Relaxed structures: P-43m Cu3TaSe4(110) on R-3m KSmS2(10-14)

3 cells of Cu3TaSe4(110) on 4 of KSmS2(10-14), with [1-10] along [1-210]; the film is strained by +3.5% and +3.2% in the plane and −2.1% along its normal. The learned potential PET-MAD placed the film on the substrate, for up to three pairs of terminations. DFT then relaxed up to 6 Å on each side of the interface, with the rest of the substrate held and the rest of the film rigid, and the same atoms of each slab alone.

The interface (45 Cu, 28 K, 56 S, 60 Se, 28 Sm and 15 Ta atoms), relaxed in r2SCAN+rVV10:
232
Lattice="8.2287 0 0 0 17.3967 0 0 0 53.76" pbc="T T F"
K 0.004 5.795 7.026
K 4.119 5.795 7.026
S 2.059 8.332 7.003
S 6.173 8.332 7.003
K 0.004 14.493 7.026
K 4.119 14.493 7.026
S 2.059 17.031 7.003
S 6.173 17.031 7.003
S 2.057 3.274 7.349
S 6.171 3.274 7.349
S 2.057 11.972 7.349
S 6.171 11.972 7.349
Sm 0 1.358 7.375
Sm 4.115 1.358 7.375
Sm 0 10.056 7.375
Sm 4.115 10.056 7.375
S -0.001 1.486 10.007
S 4.114 1.486 10.007
S -0.001 10.185 10.007
S 4.114 10.185 10.007
Sm 2.057 3.388 10.09
Sm 6.171 3.388 10.09
K 2.057 7.685 10.08
K 6.171 7.685 10.08
Sm 2.057 12.087 10.09
Sm 6.171 12.087 10.09
K 2.057 16.383 10.08
K 6.171 16.383 10.08
S 4.113 5.24 10.271
S 8.227 5.24 10.271
S 4.113 13.938 10.271
S 8.227 13.938 10.271
S 2.057 3.343 12.853
S 6.171 3.343 12.853
S 2.057 12.041 12.853
S 6.171 12.041 12.853
K 0 0.914 13.019
K 4.114 0.914 13.019
Sm 0 5.263 13.019
Sm 4.114 5.263 13.019
K 0 9.612 13.019
K 4.114 9.612 13.019
Sm 0 13.962 13.019
Sm 4.114 13.962 13.019
S 2.057 7.184 13.185
S 6.171 7.184 13.185
S 2.057 15.882 13.185
S 6.171 15.882 13.185
S 0 5.289 15.838
S 4.114 5.289 15.838
S 0 13.987 15.838
S 4.114 13.987 15.838
K 2.057 2.86 16.004
K 6.171 2.86 16.004
Sm 2.057 7.209 16.004
Sm 6.171 7.209 16.004
K 2.057 11.559 16.004
K 6.171 11.559 16.004
Sm 2.057 15.908 16.004
Sm 6.171 15.908 16.004
S 0 0.431 16.17
S 4.114 0.431 16.17
S 0 9.13 16.17
S 4.114 9.13 16.17
S 2.057 7.235 18.823
S 6.171 7.235 18.823
S 2.057 15.933 18.823
S 6.171 15.933 18.823
Sm 0 0.457 18.989
Sm 4.114 0.457 18.989
K 0 4.806 18.989
K 4.114 4.806 18.989
Sm 0 9.155 18.989
Sm 4.114 9.155 18.989
K 0 13.505 18.989
K 4.114 13.505 18.989
S 2.057 2.377 19.154
S 6.171 2.377 19.154
S 2.057 11.076 19.154
S 6.171 11.076 19.154
S 4.123 0.437 21.778
S 8.225 0.428 21.796
S 0.004 9.15 21.78
S 4.122 9.171 21.794
Sm 6.179 2.309 21.941
K 6.166 15.442 21.898
Sm 2.052 2.317 21.954
K 6.127 6.728 22.004
Sm 2.069 11.017 21.994
Sm 6.168 11.056 21.991
K 2.076 15.472 21.981
S 0.005 4.284 22.093
S 4.113 4.289 22.059
K 2.102 6.752 22.081
S 0.05 12.982 22.107
S 4.084 12.971 22.127
S 2.123 2.326 24.664
S 6.137 2.33 24.709
Sm 4.153 4.238 24.732
K 7.965 8.589 24.726
Sm 8.166 4.237 24.827
S 6.216 11.207 24.784
Sm 4.205 13.086 24.815
Sm 8.186 13.161 24.835
S 6.129 14.962 24.887
S 2.042 11.158 24.956
S 6.148 6.054 25.147
S 2.173 15.001 25.082
K 8.19 0.034 25.185
K 4.166 0 25.356
S 2.087 6.008 25.365
K 4.264 7.788 27.065
Cu 1.724 10.645 27.086
Cu 1.705 15.408 27.194
Cu 1.785 4.933 27.257
Se 0.359 2.918 27.499
Se 0.497 8.559 27.586
Se 7.931 14.19 27.66
Se 2.23 17.003 28.977
Se 2.221 11.602 29.287
Cu 0.335 1.305 29.387
Ta 0.292 4.322 29.448
Se 2.32 5.741 29.447
Se 6.584 5.752 29.434
Ta 0.29 10.077 29.427
Se 6.49 11.382 29.381
Ta 0.124 15.802 29.377
Se 6.521 17.374 29.37
Cu 0.346 7.165 29.601
Cu 0.148 12.906 29.638
Cu 2.328 15.844 31.222
Se 4.404 2.854 31.273
Cu 2.34 4.189 31.339
Cu 6.46 4.232 31.326
Se 4.394 8.661 31.268
Cu 6.468 10.007 31.348
Cu 2.38 10.101 31.266
Se 4.38 14.472 31.263
Cu 6.404 15.899 31.316
Se 0.303 2.807 31.364
Se 0.341 8.714 31.465
Se 0.243 14.524 31.464
Ta 4.379 4.305 33.246
Se 2.389 5.73 33.248
Se 6.366 5.725 33.248
Ta 4.379 10.104 33.246
Se 2.389 11.529 33.248
Se 6.366 11.524 33.248
Ta 4.379 15.903 33.246
Se 2.389 17.328 33.248
Se 6.366 17.323 33.248
Cu 4.375 1.399 33.25
Cu 4.375 7.198 33.25
Cu 4.375 12.997 33.25
Se 0.271 2.869 35.158
Se 4.383 2.87 35.226
Cu 2.33 4.253 35.192
Cu 6.439 4.25 35.193
Se 0.271 8.668 35.158
Se 4.383 8.669 35.226
Cu 6.439 10.049 35.193
Cu 2.33 10.052 35.192
Se 0.271 14.467 35.158
Se 4.383 14.468 35.226
Cu 6.439 15.848 35.193
Cu 2.33 15.851 35.192
Cu 0.261 1.399 37.14
Ta 0.264 4.305 37.135
Se 2.251 5.725 37.138
Se 6.503 5.73 37.138
Cu 0.261 7.198 37.14
Ta 0.264 10.104 37.135
Se 2.251 11.524 37.138
Se 6.503 11.529 37.138
Cu 0.261 12.997 37.14
Ta 0.264 15.903 37.135
Se 2.251 17.323 37.138
Se 6.503 17.328 37.138
Se 4.385 2.869 39.048
Se 4.385 8.668 39.048
Se 4.385 14.467 39.048
Se 0.268 2.87 39.115
Cu 2.325 4.25 39.082
Cu 6.444 4.253 39.081
Se 0.268 8.669 39.115
Cu 2.325 10.049 39.082
Cu 6.444 10.052 39.081
Se 0.268 14.468 39.115
Cu 2.325 15.848 39.082
Cu 6.444 15.851 39.081
Cu 4.375 1.399 41.029
Ta 4.379 4.305 41.025
Se 2.389 5.73 41.027
Se 6.366 5.725 41.027
Cu 4.375 7.198 41.029
Ta 4.379 10.104 41.025
Se 2.389 11.529 41.027
Se 6.366 11.524 41.027
Cu 4.375 12.997 41.029
Ta 4.379 15.903 41.025
Se 2.389 17.328 41.027
Se 6.366 17.323 41.027
Se 0.228 2.888 42.934
Cu 2.3 4.2 42.93
Se 0.228 8.687 42.934
Cu 2.3 9.999 42.93
Se 0.228 14.486 42.934
Cu 2.3 15.798 42.93
Se 4.377 2.87 43.004
Cu 6.408 4.298 42.992
Se 4.377 8.669 43.004
Cu 6.408 10.097 42.992
Se 4.377 14.468 43.004
Cu 6.408 15.896 42.992
Se 2.303 5.724 44.834
Se 2.303 11.523 44.834
Se 2.303 17.322 44.834
Cu 0.294 1.384 44.867
Ta 0.254 4.29 44.938
Cu 0.294 7.183 44.867
Ta 0.254 10.089 44.938
Cu 0.294 12.982 44.867
Ta 0.254 15.888 44.938
Se 6.557 5.729 44.955
Se 6.557 11.528 44.955
Se 6.557 17.327 44.955
Cu 2.353 4.037 46.434
Cu 2.353 9.836 46.434
Cu 2.353 15.635 46.434
Se 0.472 2.774 46.871
Se 0.472 8.573 46.871
Se 0.472 14.372 46.871

The strained slab of P-43m Cu3TaSe4(110) alone (45 Cu, 60 Se and 15 Ta atoms), relaxed in r2SCAN+rVV10:
120
Lattice="8.2287 0 0 0 17.3967 0 0 0 33.6" pbc="T T F"
Se 0.444 2.787 7.067
Se 0.444 8.585 7.067
Se 0.444 14.384 7.067
Cu 2.317 4.088 7.451
Cu 2.317 9.887 7.451
Cu 2.317 15.686 7.451
Ta 0.278 4.278 9.02
Se 6.575 5.712 8.963
Ta 0.278 10.077 9.02
Se 6.575 11.51 8.963
Ta 0.278 15.876 9.02
Se 6.575 17.309 8.963
Cu 0.309 1.377 9.064
Se 2.323 5.728 9.095
Cu 0.309 7.176 9.064
Se 2.323 11.527 9.095
Cu 0.309 12.975 9.064
Se 2.323 17.326 9.095
Se 4.394 2.869 10.933
Cu 6.441 4.296 10.936
Se 4.394 8.668 10.933
Cu 6.441 10.095 10.936
Se 4.394 14.466 10.933
Cu 6.441 15.894 10.936
Se 0.247 2.868 11.021
Cu 2.308 4.213 10.995
Se 0.247 8.667 11.021
Cu 2.308 10.012 10.995
Se 0.247 14.466 11.021
Cu 2.308 15.811 10.995
Cu 4.39 1.397 12.914
Ta 4.394 4.303 12.909
Se 2.404 5.728 12.911
Se 6.381 5.723 12.912
Cu 4.39 7.196 12.914
Ta 4.394 10.102 12.909
Se 2.404 11.527 12.911
Se 6.381 11.521 12.912
Cu 4.39 12.995 12.914
Ta 4.394 15.901 12.909
Se 2.404 17.326 12.911
Se 6.381 17.32 12.912
Se 0.286 2.867 14.822
Se 0.286 8.666 14.822
Se 0.286 14.465 14.822
Se 4.397 2.868 14.889
Cu 6.454 4.248 14.856
Cu 2.345 4.251 14.855
Se 4.397 8.667 14.889
Cu 2.345 10.05 14.855
Cu 6.454 10.047 14.856
Se 4.397 14.466 14.889
Cu 2.345 15.848 14.855
Cu 6.454 15.846 14.856
Cu 0.276 1.397 16.803
Ta 0.279 4.303 16.798
Se 2.266 5.723 16.801
Se 6.518 5.728 16.801
Cu 0.276 7.196 16.803
Ta 0.279 10.102 16.798
Se 2.266 11.521 16.801
Se 6.518 11.527 16.801
Cu 0.276 12.995 16.803
Ta 0.279 15.901 16.798
Se 2.266 17.32 16.801
Se 6.518 17.326 16.801
Se 4.4 2.867 18.711
Cu 2.34 4.248 18.745
Cu 6.459 4.251 18.745
Se 4.4 8.666 18.711
Cu 2.34 10.047 18.745
Cu 6.459 10.05 18.745
Se 4.4 14.465 18.711
Cu 2.34 15.846 18.745
Cu 6.459 15.848 18.745
Se 0.283 2.868 18.779
Se 0.283 8.667 18.779
Se 0.283 14.466 18.779
Cu 4.39 1.397 20.693
Ta 4.394 4.303 20.688
Se 2.404 5.728 20.69
Se 6.381 5.723 20.691
Cu 4.39 7.196 20.693
Ta 4.394 10.102 20.688
Se 2.404 11.527 20.69
Se 6.381 11.521 20.691
Cu 4.39 12.995 20.693
Ta 4.394 15.901 20.688
Se 2.404 17.326 20.69
Se 6.381 17.32 20.691
Se 0.243 2.886 22.597
Cu 2.315 4.198 22.593
Se 0.243 8.685 22.597
Cu 2.315 9.997 22.593
Se 0.243 14.483 22.597
Cu 2.315 15.796 22.593
Se 4.392 2.868 22.668
Cu 6.423 4.296 22.655
Se 4.392 8.667 22.668
Cu 6.423 10.095 22.655
Se 4.392 14.466 22.668
Cu 6.423 15.894 22.655
Cu 0.309 1.382 24.53
Se 2.317 5.722 24.498
Cu 0.309 7.181 24.53
Se 2.317 11.521 24.498
Cu 0.309 12.98 24.53
Se 2.317 17.319 24.498
Ta 0.269 4.288 24.601
Se 6.572 5.727 24.618
Ta 0.269 10.087 24.601
Se 6.572 11.526 24.618
Ta 0.269 15.886 24.601
Se 6.572 17.325 24.618
Cu 2.368 4.035 26.097
Cu 2.368 9.834 26.097
Cu 2.368 15.633 26.097
Se 0.487 2.772 26.535
Se 0.487 8.57 26.535
Se 0.487 14.369 26.535
